Relaxed structures: P63/mmc Li3As(0001) on P-3m1 SnS2(0001)

3 cells of Li3As(0001) on 4 of SnS2(0001), with [01-10] along [11-20]; the film is strained by −2.6% and −2.6% in the plane and +0.0% along its normal. The learned potential PET-MAD placed the film on the substrate, for up to three pairs of terminations. DFT then relaxed up to 6 Å on each side of the interface, with the rest of the substrate held and the rest of the film rigid, and the same atoms of each slab alone.

The interface (18 As, 54 Li, 32 S and 16 Sn atoms), relaxed in r2SCAN+rVV10:
120
Lattice="7.3279 0 0 -3.6639 6.3461 0 0 0 60.48" pbc="T T F"
S 1.834 1.06 7.828
S 5.498 1.06 7.828
S 0.002 4.234 7.828
S 3.666 4.234 7.828
Sn 0.002 0.003 9.293
Sn 3.666 0.003 9.293
Sn -1.83 3.176 9.293
Sn 1.834 3.176 9.293
S 0 2.118 10.756
S 3.664 2.118 10.756
S -1.832 5.291 10.756
S 1.832 5.291 10.756
S 1.832 1.058 13.753
S 5.496 1.058 13.753
S 0 4.231 13.753
S 3.664 4.231 13.753
Sn 0 0 15.217
Sn 3.664 0 15.217
Sn -1.832 3.173 15.217
Sn 1.832 3.173 15.217
S 0 2.115 16.68
S 3.664 2.115 16.68
S -1.832 5.288 16.68
S 1.832 5.288 16.68
S 1.832 1.058 19.681
S 5.496 1.058 19.681
S 0 4.231 19.681
S 3.664 4.231 19.681
Sn 0 0 21.145
Sn 3.664 0 21.145
Sn -1.832 3.173 21.145
Sn 1.832 3.173 21.145
S 0 2.115 22.609
S 3.664 2.115 22.609
S -1.832 5.288 22.609
S 1.832 5.288 22.609
S 5.482 1.042 25.571
S 1.829 1.072 25.564
S -0.005 4.224 25.578
S 3.702 4.221 25.568
Sn 3.652 0.002 27.016
Sn 5.503 3.149 27.029
Sn 1.855 3.181 27.009
Sn -3.661 6.342 27.014
S -0.025 2.111 28.518
S -1.809 5.306 28.518
S 1.858 5.252 28.522
S 3.676 2.112 28.557
Li 2.509 4.208 30.739
Li -1.01 1.932 30.789
Li -1.227 6.107 30.794
Li 3.757 1.971 31.87
As 1.321 1.96 32.204
As -2.351 4.076 32.206
Li 0.099 4.083 32.228
As 1.312 6.208 32.209
Li -3.571 6.196 32.318
Li 6.119 1.975 33.44
Li 2.566 4.005 33.425
Li -1.078 6.256 33.441
Li 1.294 1.964 34.797
Li -2.341 4.102 34.798
Li 1.33 6.178 34.799
As -1.127 1.966 36.093
Li 3.76 1.968 36.091
Li 0.096 4.083 36.091
As 2.537 4.082 36.093
Li -3.568 6.199 36.091
As -1.127 6.197 36.093
Li 1.316 1.968 37.37
Li -2.348 4.084 37.37
Li 1.316 6.199 37.37
Li -1.127 1.967 38.69
Li 2.536 4.083 38.69
Li -1.127 6.198 38.69
As 1.318 1.97 39.966
Li 3.759 1.969 39.966
As -2.346 4.085 39.966
Li 0.095 4.085 39.966
Li -3.569 6.2 39.966
As 1.318 6.201 39.966
Li -1.126 1.968 41.243
Li 2.538 4.083 41.243
Li -1.126 6.199 41.243
Li 1.316 1.968 42.563
Li -2.348 4.083 42.563
Li 1.316 6.198 42.563
As -1.127 1.966 43.84
Li 3.76 1.968 43.838
Li 0.096 4.083 43.838
As 2.537 4.082 43.84
Li -3.568 6.199 43.838
As -1.127 6.197 43.84
Li 1.316 1.968 45.117
Li -2.348 4.084 45.117
Li 1.316 6.199 45.117
Li -1.127 1.967 46.437
Li 2.536 4.083 46.437
Li -1.127 6.198 46.437
As 1.318 1.97 47.714
Li 3.759 1.969 47.714
As -2.346 4.085 47.714
Li 0.095 4.085 47.714
Li -3.569 6.2 47.714
As 1.318 6.201 47.714
Li -1.129 1.968 48.983
Li 2.535 4.083 48.983
Li -1.13 6.198 48.983
Li 1.314 1.965 50.265
Li -2.35 4.08 50.265
Li 1.314 6.196 50.265
Li 3.759 1.966 51.473
Li 0.095 4.081 51.473
Li -3.569 6.197 51.473
As -1.128 1.965 51.591
As 2.536 4.08 51.591
As -1.128 6.195 51.591
Li 1.316 1.967 52.748
Li -2.348 4.082 52.748
Li 1.316 6.197 52.748

The strained slab of P63/mmc Li3As(0001) alone (18 As and 54 Li atoms), relaxed in r2SCAN+rVV10:
72
Lattice="7.3279 0 0 -3.6639 6.3461 0 0 0 35.84" pbc="T T F"
Li -1.129 1.959 7.077
Li 2.545 4.075 7.075
Li -1.127 6.197 7.072
As 1.323 1.962 8.237
As -2.342 4.077 8.235
As 1.323 6.193 8.239
Li 3.765 1.963 8.373
Li 0.102 4.08 8.356
Li -3.561 6.194 8.366
Li -1.121 1.963 9.557
Li 2.537 4.078 9.555
Li -1.117 6.191 9.558
Li 1.325 1.966 10.842
Li -2.342 4.079 10.844
Li 1.324 6.195 10.848
As -1.122 1.963 12.113
Li 3.764 1.964 12.111
Li 0.1 4.08 12.111
As 2.542 4.078 12.113
Li -3.564 6.195 12.111
As -1.122 6.194 12.113
Li 1.321 1.965 13.39
Li -2.343 4.08 13.39
Li 1.321 6.195 13.39
Li -1.123 1.964 14.71
Li 2.541 4.079 14.71
Li -1.123 6.195 14.71
As 1.322 1.966 15.987
Li 3.764 1.966 15.987
As -2.342 4.082 15.987
Li 0.1 4.081 15.987
Li -3.564 6.197 15.987
As 1.322 6.197 15.987
Li -1.122 1.964 17.263
Li 2.542 4.08 17.263
Li -1.122 6.195 17.263
Li 1.321 1.964 18.584
Li -2.343 4.079 18.584
Li 1.321 6.195 18.584
As -1.122 1.963 19.86
Li 3.764 1.964 19.859
Li 0.1 4.08 19.859
As 2.542 4.078 19.86
Li -3.564 6.195 19.859
As -1.122 6.194 19.86
Li 1.321 1.965 21.137
Li -2.343 4.08 21.137
Li 1.321 6.195 21.137
Li -1.123 1.964 22.457
Li 2.541 4.079 22.457
Li -1.123 6.195 22.457
As 1.322 1.966 23.734
Li 3.764 1.966 23.734
As -2.342 4.082 23.734
Li 0.1 4.081 23.734
Li -3.564 6.197 23.734
As 1.322 6.197 23.734
Li -1.125 1.964 25.004
Li 2.539 4.079 25.004
Li -1.125 6.195 25.004
Li 1.319 1.962 26.286
Li -2.345 4.077 26.286
Li 1.319 6.192 26.286
Li 3.763 1.962 27.493
Li 0.099 4.078 27.493
Li -3.565 6.193 27.493
As -1.123 1.961 27.611
As 2.541 4.077 27.611
As -1.123 6.192 27.611
Li 1.321 1.963 28.768
Li -2.343 4.079 28.768
Li 1.321 6.194 28.768
